Relaxed point defects in Ga14Se19 (C2)

Each is one defect in a periodic cell, named by the atoms that it adds and removes. Nearby atoms may have rearranged, and its site needn't be the most stable one. Unless it was free, the lattice is the bulk crystal's, which may come from another functional.

One Ga vacancy (Ga27Se38, charge -1), loosely relaxed in r2SCAN+rVV10:
65
Lattice="-6.1357 6.7411 -9.2887 -6.1357 -6.7411 -9.2887 -13.0323 0 0.2334" pbc="T T T"
Ga -13.392 -0.024 -17.886
Se -13.133 -1.57 -15.996
Ga -22.128 1.211 -16.015
Se -16.826 -0.049 -15.458
Se -19.905 1.193 -15.359
Ga -15.459 -1.941 -15.197
Ga -15.385 1.725 -14.92
Se -10.763 0.65 -14.557
Se -18.888 -2.429 -13.743
Se -14.097 0.685 -13.08
Se -15.007 -2.868 -13.041
Se -21.61 3.908 -12.879
Ga -9.544 1.776 -12.754
Ga -9.438 -2.109 -12.481
Ga -19.586 -4.07 -12.237
Se -18.003 1.341 -12.163
Ga -13.021 2.701 -12.249
Se -21.064 -0.094 -11.978
Se -11.726 -1.686 -11.738
Ga -15.797 1.181 -11.397
Se -17.601 -4.655 -10.885
Se -11.128 2.088 -10.887
Se -8.239 -3.468 -10.831
Se -14.815 3.368 -10.709
Ga -11.924 -3.884 -10.623
Ga -18.587 2.993 -10.599
Ga -15.056 -6 -10.103
Ga -11.589 -0.128 -9.869
Se -7.788 2.754 -9.921
Se -14.268 -3.831 -9.779
Ga -7.366 0.299 -9.789
Se -9.18 6.123 -9.808
Se -15.807 -0.518 -9.698
Se -9.451 -0.544 -8.639
Se -10.903 -3.835 -8.49
Ga -13.665 -0.106 -8.465
Ga -17.93 0.295 -8.529
Se -16.114 6.187 -8.463
Se -17.49 2.771 -8.404
Ga -6.701 3.026 -7.711
Ga -13.061 -3.878 -7.572
Se -10.456 3.395 -7.624
Se -7.623 -4.596 -7.473
Se -17.027 -3.43 -7.483
Se -14.142 2.104 -7.44
Ga -9.477 1.224 -7.01
Se -13.568 -1.678 -6.594
Se -4.203 -0.079 -6.329
Se -7.268 1.287 -6.224
Ga -5.748 -4.059 -6.113
Ga -12.242 2.726 -6.111
Ga -15.831 -2.081 -5.821
Ga -15.721 1.786 -5.547
Se -10.129 -2.808 -5.362
Se -11.187 0.639 -5.319
Se -16.598 3.969 -5.237
Se -6.266 -2.409 -4.523
Se -14.495 0.642 -3.781
Ga -10 1.843 -3.612
Ga -9.885 -2.122 -3.136
Se -8.483 -0.063 -2.974
Se -5.291 1.289 -3.003
Se -12.142 -1.589 -2.327
Ga -3.117 1.031 -2.155
Ga -12.119 -0.034 -0.431

One Ga vacancy (Ga27Se38, charge -3), relaxed in r2SCAN+rVV10:
65
Lattice="-6.1357 6.7411 -9.2887 -6.1357 -6.7411 -9.2887 -13.0323 0 0.2334" pbc="T T T"
Ga -13.346 -0.012 -17.95
Ga -22.154 1.127 -16.167
Se -13.172 -1.56 -16.021
Se -16.861 -0.06 -15.459
Se -19.974 1.3 -15.36
Ga -15.485 -1.948 -15.177
Ga -15.426 1.73 -14.946
Se -10.769 0.649 -14.59
Se -18.973 -2.411 -13.761
Se -14.129 0.689 -13.1
Se -15.046 -2.868 -13.026
Se -21.674 3.943 -12.889
Ga -9.57 1.788 -12.809
Ga -9.477 -2.099 -12.476
Ga -13.05 2.706 -12.272
Ga -19.58 -4.063 -12.207
Se -18.038 1.332 -12.129
Se -21.098 -0.075 -11.983
Se -11.752 -1.636 -11.743
Ga -15.813 1.202 -11.407
Se -17.657 -4.599 -10.878
Se -11.143 2.108 -10.919
Se -8.277 -3.437 -10.832
Se -14.83 3.367 -10.727
Ga -12.044 -3.823 -10.612
Ga -18.584 3.046 -10.613
Ga -11.603 -0.098 -9.865
Se -7.794 2.771 -9.941
Se -14.312 -4.03 -9.835
Ga -7.375 0.319 -9.794
Se -9.195 6.157 -9.804
Se -15.814 -0.514 -9.712
Se -9.466 -0.506 -8.628
Se -10.941 -3.793 -8.507
Ga -13.683 -0.086 -8.463
Ga -17.931 0.316 -8.547
Se -16.145 6.187 -8.531
Se -17.5 2.781 -8.412
Ga -13.159 -3.857 -7.702
Ga -6.716 3.042 -7.725
Se -10.484 3.387 -7.611
Se -7.646 -4.604 -7.48
Se -17.062 -3.422 -7.514
Se -14.147 2.122 -7.425
Ga -9.495 1.234 -6.955
Se -13.594 -1.666 -6.617
Se -4.211 -0.08 -6.353
Se -7.265 1.31 -6.228
Ga -5.754 -4.07 -6.138
Ga -12.245 2.717 -6.066
Ga -15.85 -2.101 -5.859
Ga -15.737 1.791 -5.543
Se -3.616 3.956 -5.454
Se -10.217 -2.846 -5.328
Se -11.182 0.669 -5.268
Se -6.319 -2.416 -4.565
Se -14.538 0.663 -3.767
Ga -9.932 1.765 -3.444
Ga -9.851 -2.006 -3.147
Se -8.475 -0.06 -2.965
Se -5.328 1.34 -2.994
Se -12.142 -1.55 -2.325
Ga -3.166 1.071 -2.142
Ga -12.02 0.018 -0.41
Ga -7.449 0.009 -0.36

One Ga vacancy (Ga27Se38, charge -2, atomic moments summing to 0.6 μB), relaxed in r2SCAN+rVV10:
65
Lattice="-6.1357 6.7411 -9.2887 -6.1357 -6.7411 -9.2887 -13.0323 0 0.2334" pbc="T T T"
Ga -13.332 -0.015 -17.918
Ga -22.139 1.166 -16.118
Se -13.151 -1.565 -16.006
Se -16.844 -0.055 -15.47
Se -19.931 1.238 -15.394
Ga -15.473 -1.944 -15.186
Ga -15.408 1.726 -14.943
Se -10.759 0.641 -14.595
Se -18.965 -2.412 -13.761
Se -14.114 0.692 -13.097
Se -15.043 -2.863 -13.027
Se -21.626 3.908 -12.9
Ga -9.56 1.775 -12.796
Ga -9.465 -2.102 -12.475
Ga -13.035 2.705 -12.265
Ga -19.594 -4.063 -12.218
Se -18.024 1.344 -12.143
Se -21.083 -0.087 -11.984
Se -11.747 -1.643 -11.74
Ga -15.806 1.188 -11.406
Se -17.661 -4.589 -10.875
Se -11.131 2.103 -10.912
Se -8.277 -3.45 -10.828
Se -14.823 3.368 -10.721
Ga -11.987 -3.825 -10.616
Ga -18.588 3.028 -10.599
Ga -11.592 -0.1 -9.86
Se -7.794 2.766 -9.926
Se -14.309 -3.975 -9.826
Ga -7.374 0.312 -9.793
Se -9.148 6.126 -9.807
Se -15.804 -0.518 -9.706
Se -9.458 -0.517 -8.625
Se -10.922 -3.792 -8.5
Ga -13.674 -0.084 -8.459
Ga -17.931 0.304 -8.539
Se -16.125 6.189 -8.52
Se -17.494 2.774 -8.406
Ga -13.114 -3.855 -7.654
Ga -6.708 3.034 -7.714
Se -10.471 3.391 -7.613
Se -7.631 -4.601 -7.481
Se -17.042 -3.426 -7.508
Se -14.148 2.119 -7.425
Ga -9.491 1.232 -6.964
Se -13.586 -1.671 -6.61
Se -4.215 -0.084 -6.341
Se -7.268 1.305 -6.217
Ga -5.747 -4.067 -6.133
Ga -12.243 2.727 -6.08
Ga -15.847 -2.091 -5.846
Ga -15.734 1.783 -5.543
Se -3.646 3.931 -5.442
Se -10.176 -2.829 -5.342
Se -11.187 0.666 -5.273
Se -6.286 -2.416 -4.55
Se -14.529 0.652 -3.772
Ga -9.985 1.81 -3.476
Ga -9.882 -2.065 -3.135
Se -8.5 -0.061 -2.994
Se -5.328 1.284 -2.948
Se -12.149 -1.561 -2.322
Ga -3.138 1.051 -2.136
Ga -8.004 0.279 -0.563
Ga -12.035 0.026 -0.436

One Se vacancy (Ga28Se37, charge +2), loosely relaxed in r2SCAN+rVV10:
65
Lattice="-6.1357 6.7411 -9.2887 -6.1357 -6.7411 -9.2887 -13.0323 0 0.2334" pbc="T T T"
Ga -13.239 0.061 -17.851
Ga -22.121 1.186 -16.097
Se -13.182 -1.581 -15.966
Se -16.981 -0.024 -15.563
Se -19.906 1.385 -15.386
Ga -15.37 1.795 -14.943
Se -9.771 -2.794 -14.71
Se -10.748 0.629 -14.623
Se -18.739 -2.395 -13.643
Se -14.211 0.575 -13.178
Se -21.633 3.942 -12.897
Ga -9.525 1.784 -12.835
Ga -9.456 -2.039 -12.482
Ga -13.05 2.59 -12.325
Ga -19.596 -4.028 -12.193
Se -18.037 1.332 -12.141
Se -21.041 -0.074 -12.014
Se -11.752 -1.556 -11.739
Ga -15.829 1.103 -11.402
Se -11.119 2.102 -10.994
Se -17.634 -4.593 -10.812
Se -8.276 -3.415 -10.808
Ga -12.064 -3.705 -10.748
Se -14.772 3.222 -10.678
Ga -18.573 3.007 -10.59
Se -14.337 -3.955 -9.906
Se -7.783 2.778 -9.915
Ga -11.581 -0.011 -9.829
Ga -7.343 0.294 -9.828
Se -15.799 -0.56 -9.678
Se -9.283 6.195 -9.729
Ga -11.487 -6.324 -8.712
Se -10.987 -3.891 -8.555
Se -9.434 -0.529 -8.621
Ga -13.684 0.02 -8.464
Ga -17.909 0.29 -8.524
Se -15.951 6.186 -8.485
Se -17.468 2.778 -8.401
Se -10.616 3.21 -7.78
Ga -13.262 -3.685 -7.682
Ga -6.671 2.982 -7.727
Se -7.645 -4.56 -7.502
Se -17.042 -3.424 -7.519
Se -14.16 2.177 -7.338
Ga -9.367 5.082 -7.049
Ga -9.409 1.178 -6.929
Se -13.602 -1.572 -6.617
Se -4.266 -0.081 -6.31
Ga -5.719 -4.065 -6.131
Se -7.322 1.531 -5.984
Ga -12.238 2.738 -5.994
Ga -15.874 -2.068 -5.839
Ga -15.78 1.772 -5.513
Se -10.261 -2.85 -5.309
Se -11.212 0.575 -5.339
Se -6.359 -2.457 -4.559
Se -14.516 0.654 -3.71
Ga -10.345 0.95 -3.179
Ga -9.775 -2.243 -3.084
Se -5.354 1.27 -2.924
Se -8.335 -0.188 -2.839
Se -12.058 -1.548 -2.312
Ga -3.138 1.177 -2.215
Ga -11.918 -0.046 -0.374
Ga -7.778 0.341 -0.382

One Se vacancy (Ga28Se37, charge -2), relaxed in r2SCAN+rVV10:
65
Lattice="-6.1357 6.7411 -9.2887 -6.1357 -6.7411 -9.2887 -13.0323 0 0.2334" pbc="T T T"
Ga -13.312 -0.049 -17.894
Ga -17.579 0.287 -17.926
Ga -22.156 1.157 -16.149
Se -13.181 -1.554 -16.024
Se -16.902 -0.075 -15.586
Se -19.958 1.319 -15.385
Ga -15.457 1.751 -14.99
Ga -15.528 -2.168 -14.68
Se -10.768 0.625 -14.634
Se -18.919 -2.44 -13.759
Se -14.211 0.615 -13.174
Se -21.654 3.927 -12.915
Ga -9.584 1.784 -12.842
Ga -9.456 -2.084 -12.512
Ga -13.102 2.642 -12.329
Ga -19.485 -4.081 -12.176
Se -18.064 1.302 -12.133
Se -21.101 -0.069 -12.012
Se -11.765 -1.59 -11.761
Ga -15.844 1.129 -11.416
Se -11.164 2.12 -10.98
Se -17.602 -4.602 -10.866
Se -8.28 -3.427 -10.861
Ga -12.067 -3.75 -10.737
Se -14.83 3.24 -10.705
Ga -18.598 3.027 -10.611
Se -14.323 -4.025 -9.886
Ga -11.61 -0.029 -9.861
Se -7.811 2.769 -9.941
Ga -7.401 0.313 -9.81
Se -9.306 6.209 -9.833
Se -15.827 -0.57 -9.708
Se -9.488 -0.527 -8.652
Se -10.99 -3.946 -8.563
Se -16.032 6.209 -8.558
Ga -13.704 -0.024 -8.481
Ga -17.957 0.301 -8.536
Se -17.512 2.753 -8.416
Ga -13.252 -3.766 -7.677
Ga -6.739 3.075 -7.714
Se -10.51 3.354 -7.618
Se -7.662 -4.614 -7.521
Se -17.057 -3.421 -7.525
Se -14.139 2.128 -7.378
Ga -9.548 1.219 -6.953
Se -13.584 -1.621 -6.626
Se -4.234 -0.083 -6.334
Ga -5.766 -4.087 -6.162
Se -7.315 1.364 -6.189
Ga -12.166 2.634 -6.032
Ga -15.869 -2.087 -5.864
Ga -15.733 1.779 -5.542
Se -3.644 3.934 -5.46
Se -10.209 -2.82 -5.317
Se -11.074 0.654 -5.176
Se -6.351 -2.453 -4.593
Se -14.524 0.649 -3.748
Ga -9.427 2.177 -3.547
Ga -9.812 -2.072 -3.09
Se -5.353 1.339 -3.018
Se -8.318 -0.225 -2.799
Se -12.11 -1.579 -2.331
Ga -3.151 1.147 -2.239
Ga -12.009 0.059 -0.484
Ga -7.741 0.212 -0.452

One Se vacancy (Ga28Se37, charge -4), loosely relaxed in r2SCAN+rVV10:
65
Lattice="-6.1357 6.7411 -9.2887 -6.1357 -6.7411 -9.2887 -13.0323 0 0.2334" pbc="T T T"
Ga -13.366 -0.022 -17.924
Ga -22.092 1.19 -16.181
Se -13.181 -1.575 -16.001
Se -16.804 -0.058 -15.424
Se -19.969 1.258 -15.332
Ga -15.489 -2.05 -15.159
Ga -15.388 1.797 -14.917
Se -9.832 -2.906 -14.56
Se -10.747 0.667 -14.614
Se -18.861 -2.309 -13.966
Se -14.164 0.715 -13.092
Se -8.698 3.95 -13.108
Se -15.041 -2.873 -12.97
Ga -9.534 1.74 -12.795
Ga -13.065 2.732 -12.26
Ga -19.892 -3.57 -12.202
Ga -9.099 -2.421 -12.242
Se -8.049 -0.124 -12.132
Se -18.045 1.342 -12.095
Se -11.666 -1.535 -11.943
Ga -15.825 1.232 -11.363
Ga -11.972 -3.807 -11.083
Se -17.883 -4.426 -10.862
Se -11.173 2.079 -10.925
Se -14.845 3.401 -10.715
Ga -18.608 3.04 -10.562
Se -9.647 -3.763 -10.145
Ga -11.684 -0.169 -9.949
Se -7.81 2.723 -9.891
Ga -7.397 0.27 -9.754
Se -9.176 5.96 -9.838
Se -13.887 -4.013 -9.721
Se -15.833 -0.529 -9.717
Ga -11.225 -6.096 -8.675
Se -9.544 -0.545 -8.608
Se -16.218 6.299 -8.59
Ga -13.7 -0.146 -8.453
Ga -17.937 0.286 -8.523
Se -17.513 2.771 -8.369
Ga -6.731 3.009 -7.692
Se -10.454 3.341 -7.642
Se -7.651 -4.591 -7.469
Ga -12.401 -3.94 -7.482
Se -17.05 -3.387 -7.525
Se -14.19 2.094 -7.449
Ga -9.533 1.18 -6.919
Se -13.572 -1.647 -6.595
Se -4.197 -0.1 -6.35
Se -7.303 1.282 -6.194
Ga -5.71 -4.065 -6.132
Ga -12.286 2.712 -6.133
Ga -15.788 -2.103 -5.872
Ga -15.741 1.764 -5.514
Se -10.375 -2.889 -5.323
Se -11.241 0.705 -5.235
Se -6.402 -2.411 -4.599
Se -14.533 0.84 -3.621
Ga -10.13 1.863 -3.354
Ga -9.939 -1.976 -3.138
Se -5.484 0.976 -3.121
Se -8.642 0.027 -2.934
Se -12.235 -1.55 -2.29
Ga -3.32 0.941 -2.2
Ga -12.104 0.133 -0.459
Ga -7.58 0.054 -0.405

One Se vacancy (Ga28Se37, charge -1, atomic moments summing to 0.7 μB), relaxed in r2SCAN+rVV10:
65
Lattice="-6.1357 6.7411 -9.2887 -6.1357 -6.7411 -9.2887 -13.0323 0 0.2334" pbc="T T T"
Ga -13.304 -0.055 -17.854
Ga -17.571 0.261 -17.91
Ga -22.137 1.161 -16.139
Se -13.224 -1.605 -15.966
Se -16.872 -0.128 -15.522
Se -19.929 1.318 -15.392
Ga -15.424 1.738 -14.954
Ga -15.538 -2.289 -14.857
Se -10.759 0.629 -14.627
Se -18.893 -2.442 -13.775
Se -14.197 0.623 -13.131
Se -21.646 3.929 -12.908
Ga -9.562 1.781 -12.832
Ga -9.446 -2.079 -12.505
Ga -13.085 2.663 -12.316
Ga -19.507 -4.071 -12.19
Se -18.056 1.332 -12.126
Se -21.074 -0.074 -12.017
Se -11.754 -1.611 -11.753
Ga -15.84 1.189 -11.397
Se -11.153 2.12 -10.974
Se -17.592 -4.579 -10.889
Se -8.262 -3.424 -10.851
Ga -12.036 -3.765 -10.718
Se -14.818 3.327 -10.721
Ga -18.603 3.045 -10.6
Se -14.302 -3.983 -9.874
Ga -11.608 -0.035 -9.87
Se -7.814 2.767 -9.926
Ga -7.384 0.307 -9.82
Se -9.278 6.202 -9.811
Se -15.825 -0.542 -9.718
Se -9.483 -0.563 -8.669
Se -16.008 6.212 -8.552
Se -10.97 -3.982 -8.53
Ga -13.704 -0.029 -8.495
Ga -17.945 0.308 -8.54
Se -17.517 2.771 -8.402
Ga -13.233 -3.748 -7.661
Ga -6.738 3.031 -7.705
Se -10.507 3.31 -7.628
Se -7.656 -4.622 -7.499
Se -17.046 -3.424 -7.524
Se -14.176 2.129 -7.408
Ga -9.532 1.15 -6.973
Se -13.586 -1.604 -6.626
Se -4.238 -0.084 -6.338
Ga -5.75 -4.077 -6.152
Se -7.328 1.34 -6.159
Ga -12.233 2.628 -6.073
Ga -15.868 -2.084 -5.856
Ga -15.75 1.779 -5.538
Se -3.629 3.944 -5.454
Se -10.225 -2.842 -5.315
Se -11.12 0.638 -5.211
Se -6.348 -2.439 -4.587
Se -14.519 0.651 -3.753
Ga -9.686 2.153 -3.641
Ga -9.823 -2.018 -3.114
Se -5.336 1.311 -2.992
Se -8.404 -0.072 -2.859
Se -12.125 -1.559 -2.328
Ga -3.131 1.145 -2.224
Ga -11.974 0.047 -0.471
Ga -7.749 0.259 -0.473

One Se vacancy (Ga28Se37, charge -3, atomic moments summing to 0.7 μB), loosely relaxed in r2SCAN+rVV10:
65
Lattice="-6.1357 6.7411 -9.2887 -6.1357 -6.7411 -9.2887 -13.0323 0 0.2334" pbc="T T T"
Ga -13.373 -0.043 -17.919
Ga -22.122 1.179 -16.172
Se -13.179 -1.581 -15.99
Se -16.81 -0.06 -15.414
Se -19.987 1.241 -15.318
Ga -15.485 -2.068 -15.175
Ga -15.355 1.795 -14.93
Se -10.739 0.66 -14.611
Se -18.869 -2.337 -13.956
Se -14.156 0.698 -13.105
Se -8.675 3.944 -13.109
Se -15.059 -2.86 -12.97
Ga -9.525 1.74 -12.782
Ga -13.058 2.72 -12.276
Ga -19.898 -3.594 -12.188
Ga -9.093 -2.415 -12.243
Se -8.036 -0.122 -12.134
Se -18.034 1.345 -12.11
Se -11.659 -1.503 -11.971
Ga -15.818 1.211 -11.373
Ga -11.978 -3.753 -11.116
Se -11.167 2.098 -10.926
Se -17.885 -4.439 -10.85
Se -14.843 3.391 -10.734
Ga -18.6 3.031 -10.563
Se -9.686 -3.751 -10.128
Ga -11.664 -0.149 -9.967
Se -7.804 2.744 -9.888
Se -13.952 -3.923 -9.771
Ga -7.393 0.281 -9.756
Se -15.833 -0.538 -9.717
Se -9.303 6.035 -9.749
Ga -11.282 -6.075 -8.565
Se -9.54 -0.543 -8.615
Se -16.16 6.308 -8.615
Ga -13.683 -0.169 -8.479
Ga -17.93 0.295 -8.52
Se -17.499 2.778 -8.372
Ga -6.715 3.005 -7.689
Se -10.456 3.322 -7.633
Se -7.62 -4.597 -7.489
Ga -12.611 -3.993 -7.539
Se -17.024 -3.394 -7.528
Se -14.174 2.044 -7.432
Ga -9.521 1.164 -6.913
Se -13.51 -1.701 -6.616
Se -7.29 1.277 -6.194
Ga -5.693 -4.06 -6.135
Se -17.203 -0.123 -6.119
Ga -12.278 2.682 -6.116
Ga -15.758 -2.121 -5.873
Ga -15.738 1.751 -5.501
Se -10.294 -2.859 -5.351
Se -3.687 3.828 -5.272
Se -11.217 0.68 -5.212
Se -6.38 -2.412 -4.598
Se -14.559 0.817 -3.584
Ga -10.128 1.867 -3.345
Ga -9.929 -1.996 -3.134
Se -5.519 1.018 -3.133
Se -8.624 0.018 -2.895
Se -12.215 -1.564 -2.313
Ga -3.365 0.96 -2.19
Ga -12.093 0.107 -0.476
Ga -7.61 0.225 -0.423

One interstitial Ga atom (Ga29Se38, charge +1), relaxed in r2SCAN+rVV10:
67
Lattice="-6.1357 6.7411 -9.2887 -6.1357 -6.7411 -9.2887 -13.0323 0 0.2334" pbc="T T T"
Ga -17.547 0.31 -17.953
Ga -13.303 -0.107 -17.923
Ga -22.114 1.127 -16.126
Se -13.196 -1.618 -16.003
Se -16.888 -0.065 -15.505
Se -19.912 1.305 -15.377
Ga -15.492 -2.071 -15.235
Ga -15.351 1.746 -14.959
Se -10.719 0.577 -14.597
Se -19.011 -2.41 -13.747
Se -14.16 0.636 -13.139
Se -15.135 -2.795 -13.002
Se -21.617 3.917 -12.89
Ga -9.522 1.764 -12.808
Ga -9.464 -2.085 -12.496
Ga -13.066 2.633 -12.253
Ga -19.59 -4.058 -12.185
Se -18.025 1.366 -12.229
Se -21.058 -0.101 -12.002
Se -11.761 -1.587 -11.751
Ga -15.851 1.138 -11.416
Se -11.127 2.12 -10.95
Se -17.67 -4.611 -10.833
Se -8.307 -3.439 -10.816
Ga -12.085 -3.738 -10.744
Se -14.823 3.297 -10.704
Ga -18.6 2.996 -10.627
Ga -11.687 -0.01 -9.886
Se -7.808 2.749 -9.943
Se -14.325 -3.984 -9.826
Ga -7.36 0.281 -9.827
Se -9.303 6.18 -9.817
Se -15.847 -0.568 -9.717
Se -9.542 -0.47 -8.674
Se -10.98 -3.96 -8.546
Ga -13.747 -0.028 -8.486
Ga -17.929 0.269 -8.534
Se -15.994 6.174 -8.542
Se -17.504 2.746 -8.429
Ga -6.711 2.987 -7.752
Ga -13.232 -3.742 -7.634
Se -10.567 3.373 -7.638
Se -7.591 -4.659 -7.498
Se -17.02 -3.453 -7.508
Se -14.197 2.133 -7.393
Ga -9.557 1.245 -6.963
Ga -7.722 -1.673 -6.686
Se -13.577 -1.595 -6.611
Se -4.251 -0.107 -6.341
Ga -5.663 -4.157 -6.128
Se -7.351 1.353 -6.145
Ga -12.299 2.698 -6.03
Ga -15.849 -2.094 -5.837
Ga -15.779 1.776 -5.525
Se -10.006 -2.727 -5.362
Se -3.717 3.907 -5.43
Se -11.17 0.662 -5.212
Se -6.195 -2.489 -4.512
Se -14.553 0.645 -3.734
Ga -9.957 1.804 -3.41
Ga -9.817 -2.036 -3.052
Se -5.384 1.293 -2.97
Se -8.422 -0.055 -2.836
Se -12.12 -1.597 -2.368
Ga -3.174 1.146 -2.224
Ga -11.969 -0.039 -0.474
Ga -7.744 0.297 -0.396

One interstitial Ga atom (Ga29Se38, charge +3), relaxed in r2SCAN+rVV10:
67
Lattice="-6.1357 6.7411 -9.2887 -6.1357 -6.7411 -9.2887 -13.0323 0 0.2334" pbc="T T T"
Ga -13.337 0.107 -18.018
Ga -17.613 0.287 -17.862
Se -13.156 -1.573 -16.18
Ga -22.168 1.166 -16.094
Se -16.873 -0.095 -15.45
Ga -15.41 -2.007 -15.398
Se -19.954 1.295 -15.328
Ga -15.352 1.814 -14.946
Se -10.815 0.65 -14.613
Se -18.956 -2.354 -13.748
Se -14.706 -3.01 -13.195
Se -14.136 0.652 -13.18
Ga -9.606 1.824 -12.849
Ga -9.567 -1.999 -12.389
Ga -13.072 2.703 -12.317
Ga -19.583 -4.009 -12.214
Se -18.04 1.264 -12.198
Se -21.123 -0.088 -12.103
Se -11.806 -1.538 -11.588
Ga -15.815 1.146 -11.459
Se -11.146 2.192 -10.96
Se -17.625 -4.529 -10.885
Se -8.323 -3.406 -10.84
Ga -18.599 3.023 -10.752
Se -14.84 3.293 -10.729
Ga -12.125 -3.654 -10.506
Se -7.826 2.742 -10.084
Ga -7.337 0.276 -9.927
Se -15.767 -0.558 -9.753
Se -9.368 6.237 -9.85
Se -14.367 -3.985 -9.728
Ga -11.609 0.123 -9.745
Ga -17.889 0.281 -8.687
Se -9.446 -0.506 -8.637
Se -17.478 2.764 -8.542
Se -16.063 6.178 -8.491
Se -10.983 -3.984 -8.428
Ga -13.738 0.046 -8.439
Ga -6.694 3.065 -7.997
Se -10.522 3.331 -7.656
Se -7.662 -4.552 -7.535
Ga -13.247 -3.715 -7.516
Se -17.035 -3.433 -7.529
Se -14.223 2.242 -7.343
Ga -9.54 1.2 -6.957
Se -13.584 -1.535 -6.571
Se -4.252 -0.125 -6.432
Se -7.164 1.246 -6.422
Ga -5.751 -4.034 -6.162
Ga -12.259 2.727 -6.015
Ga -15.858 -2.105 -5.855
Ga -15.832 1.696 -5.592
Se -10.243 -2.822 -5.336
Se -4.149 3.732 -5.299
Se -11.128 0.673 -5.209
Se -6.361 -2.398 -4.598
Ga -6.358 2.686 -4.609
Se -14.577 0.69 -3.76
Se -15.522 -2.786 -3.617
Ga -9.894 1.686 -3.364
Ga -9.862 -2.109 -3.116
Se -8.424 -0.128 -2.77
Se -5.523 1.262 -2.779
Se -12.142 -1.533 -2.395
Ga -3.148 1.194 -2.249
Ga -11.965 0.018 -0.512
Ga -7.82 0.279 -0.289

One interstitial Ga atom (Ga29Se38, charge -1), loosely relaxed in r2SCAN+rVV10:
67
Lattice="-6.1357 6.7411 -9.2887 -6.1357 -6.7411 -9.2887 -13.0323 0 0.2334" pbc="T T T"
Ga -17.53 0.268 -17.974
Ga -13.286 -0.157 -17.893
Ga -22.114 1.196 -16.128
Se -13.152 -1.758 -16.038
Se -16.843 -0.138 -15.542
Se -19.892 1.308 -15.385
Ga -15.44 -2.142 -15.282
Ga -15.356 1.752 -14.99
Se -10.838 0.699 -14.72
Se -18.89 -2.41 -13.71
Se -14.134 0.637 -13.202
Se -15.002 -2.936 -13.081
Ga -9.626 1.802 -12.911
Se -21.581 3.886 -12.902
Ga -9.509 -2.032 -12.539
Ga -13.063 2.689 -12.364
Se -21.177 -0.044 -12.237
Se -18.005 1.219 -12.165
Ga -19.504 -3.996 -12.099
Se -11.812 -1.596 -11.784
Ga -15.794 1.089 -11.423
Se -11.157 2.157 -11.02
Se -17.6 -4.645 -10.774
Se -8.3 -3.346 -10.836
Ga -12.064 -3.742 -10.741
Se -14.803 3.259 -10.737
Ga -18.578 2.873 -10.585
Ga -7.573 0.1 -9.994
Se -7.818 2.743 -10
Ga -11.802 0.047 -9.945
Se -14.296 -4.023 -9.828
Se -15.685 -0.617 -9.752
Se -9.281 6.182 -9.848
Se -9.884 -0.602 -8.707
Se -10.959 -4.007 -8.55
Ga -13.736 0.031 -8.507
Se -15.976 6.18 -8.499
Ga -17.749 0.079 -8.417
Se -17.459 2.709 -8.42
Ga -6.792 -1.266 -7.947
Ga -6.698 2.838 -7.85
Se -7.642 -4.699 -7.59
Ga -13.196 -3.74 -7.631
Se -10.509 3.265 -7.642
Se -16.949 -3.365 -7.518
Se -14.135 2.176 -7.346
Ga -9.6 1.042 -7.034
Se -13.517 -1.573 -6.651
Se -7.305 1.014 -6.409
Ga -5.756 -3.982 -6.269
Se -4.045 -0.007 -6.106
Ga -12.22 2.67 -5.994
Ga -15.783 -2.026 -5.797
Se -10.168 -2.841 -5.353
Ga -15.627 1.822 -5.418
Se -3.656 3.912 -5.45
Se -11.156 0.61 -5.172
Se -6.34 -2.404 -4.633
Se -14.407 0.703 -3.622
Ga -9.926 1.73 -3.391
Ga -9.833 -2.122 -3.105
Se -5.338 1.309 -2.978
Se -8.412 -0.123 -2.822
Se -12.102 -1.68 -2.323
Ga -3.125 1.199 -2.209
Ga -11.955 -0.11 -0.454
Ga -7.738 0.257 -0.387

One interstitial Ga atom (Ga29Se38, charge -3), relaxed in r2SCAN+rVV10:
67
Lattice="-6.1357 6.7411 -9.2887 -6.1357 -6.7411 -9.2887 -13.0323 0 0.2334" pbc="T T T"
Ga -13.302 -0.124 -17.857
Ga -17.569 0.19 -17.921
Ga -22.108 1.217 -16.123
Se -13.276 -1.785 -16.048
Se -17.265 -0.54 -15.642
Se -19.905 1.378 -15.352
Ga -15.572 -2.181 -15.333
Ga -15.923 1.918 -15.041
Se -10.806 0.652 -14.724
Se -19.038 -2.4 -13.638
Se -14.148 0.651 -13.253
Se -15.188 -2.794 -13.045
Ga -9.579 1.761 -12.892
Se -21.516 3.853 -12.872
Ga -9.537 -2.011 -12.542
Ga -13.084 2.602 -12.388
Se -21.158 -0.079 -12.298
Se -17.914 1.314 -12.239
Ga -19.581 -4.01 -12.033
Se -11.829 -1.56 -11.717
Ga -15.713 1.094 -11.46
Se -11.13 2.162 -11.029
Se -8.394 -3.355 -10.801
Se -17.671 -4.631 -10.696
Ga -12.006 -3.712 -10.653
Se -14.746 3.314 -10.742
Ga -18.565 2.818 -10.533
Se -7.772 2.447 -9.972
Ga -7.346 -0.402 -9.91
Ga -11.707 0.079 -9.876
Se -14.274 -3.917 -9.773
Se -9.298 6.163 -9.815
Se -15.643 -0.541 -9.719
Ga -13.844 -6.384 -9.628
Se -9.787 -0.644 -8.619
Ga -13.693 0.086 -8.481
Se -15.96 6.216 -8.488
Se -10.931 -4.058 -8.431
Ga -17.891 0.05 -8.411
Se -17.481 2.783 -8.357
Ga -6.742 2.786 -7.827
Se -10.571 3.115 -7.667
Se -7.579 -4.657 -7.638
Ga -13.18 -3.681 -7.6
Se -16.925 -3.327 -7.486
Se -14.201 2.199 -7.305
Ga -9.656 1 -6.908
Ga -7.597 -1.602 -6.75
Se -13.489 -1.519 -6.601
Ga -5.731 -4.087 -6.292
Se -4.11 -0.065 -6.086
Se -7.415 1.203 -6.13
Ga -12.284 2.742 -5.956
Ga -15.753 -2.024 -5.756
Ga -15.705 1.789 -5.407
Se -3.797 3.843 -5.412
Se -9.749 -2.138 -5.339
Se -11.273 0.718 -5.065
Se -6.096 -2.479 -4.559
Se -14.48 0.687 -3.589
Ga -9.994 1.833 -3.322
Ga -9.755 -1.936 -3.014
Se -5.386 1.322 -2.932
Se -8.402 0.051 -2.715
Se -12.075 -1.707 -2.28
Ga -3.182 1.178 -2.17
Ga -11.981 -0.137 -0.411
